Relaxed crystal structures

Mg3Te2I2 (R-3m), relaxed in r2SCAN:
{"group": "R-3m", "cell": {"a": 4.195, "c": 42.056}, "sites": [["Mg", "3a", 0, 0, 0], ["Mg", "6c", 0, 0, 0.4152], ["Te", "6c", 0, 0, 0.2925], ["I", "6c", 0, 0, 0.1212]]}

Mg3AsI3 (P-3m1), relaxed in r2SCAN:
{"group": "P-3m1", "cell": {"a": 4.212, "c": 28.255}, "sites": [["Mg", "2d", "2/3", "1/3", 0.0335], ["Mg", "2c", 0, 0, 0.1197], ["Mg", "2c", 0, 0, 0.3733], ["As", "2d", "1/3", "2/3", 0.0641], ["I", "2d", "2/3", "1/3", 0.1786], ["I", "2d", "1/3", "2/3", 0.3148], ["I", "2d", "2/3", "1/3", 0.4319]]}

CaMg2SbI3 (P-3m1), relaxed in r2SCAN:
{"group": "P-3m1", "cell": {"a": 4.477, "c": 28.845}, "sites": [["Mg", "2d", "2/3", "1/3", 0.033], ["Mg", "2c", 0, 0, 0.1266], ["Ca", "2c", 0, 0, 0.3732], ["Sb", "2d", "1/3", "2/3", 0.0689], ["I", "2d", "2/3", "1/3", 0.1814], ["I", "2d", "1/3", "2/3", 0.3115], ["I", "2d", "2/3", "1/3", 0.435]]}

Mg2BeAsBr3 (P-3m1), relaxed in r2SCAN:
{"group": "P-3m1", "cell": {"a": 3.813, "c": 26.07}, "sites": [["Be", "2d", "2/3", "1/3", 0.0305], ["Mg", "2c", 0, 0, 0.1227], ["Mg", "2c", 0, 0, 0.3743], ["As", "2d", "1/3", "2/3", 0.058], ["Br", "2d", "2/3", "1/3", 0.1804], ["Br", "2d", "1/3", "2/3", 0.3165], ["Br", "2d", "2/3", "1/3", 0.432]]}

Mg2BeAsCl3 (P-3m1), relaxed in r2SCAN:
{"group": "P-3m1", "cell": {"a": 3.703, "c": 24.485}, "sites": [["Be", "2d", "2/3", "1/3", 0.0323], ["Mg", "2c", 0, 0, 0.1324], ["Mg", "2c", 0, 0, 0.3776], ["As", "2d", "1/3", "2/3", 0.0623], ["Cl", "2d", "2/3", "1/3", 0.187], ["Cl", "2d", "1/3", "2/3", 0.3229], ["Cl", "2d", "2/3", "1/3", 0.4323]]}

Mg2BeAsBrCl2 (P-3m1), relaxed in r2SCAN:
{"group": "P-3m1", "cell": {"a": 3.74, "c": 25.026}, "sites": [["Be", "2d", "2/3", "1/3", 0.0317], ["Mg", "2c", 0, 0, 0.129], ["Mg", "2c", 0, 0, 0.3677], ["As", "2d", "1/3", "2/3", 0.0608], ["Cl", "2d", "2/3", "1/3", 0.182], ["Cl", "2d", "1/3", "2/3", 0.3147], ["Br", "2d", "2/3", "1/3", 0.4289]]}

Mg2BePCl3 (P-3m1), relaxed in SCAN:
{"group": "P-3m1", "cell": {"a": 3.628, "c": 24.185}, "sites": [["Be", "2d", "2/3", "1/3", 0.0321], ["Mg", "2c", 0, 0, 0.1284], ["Mg", "2c", 0, 0, 0.3758], ["P", "2d", "1/3", "2/3", 0.0597], ["Cl", "2d", "2/3", "1/3", 0.1846], ["Cl", "2d", "1/3", "2/3", 0.3195], ["Cl", "2d", "2/3", "1/3", 0.432]]}
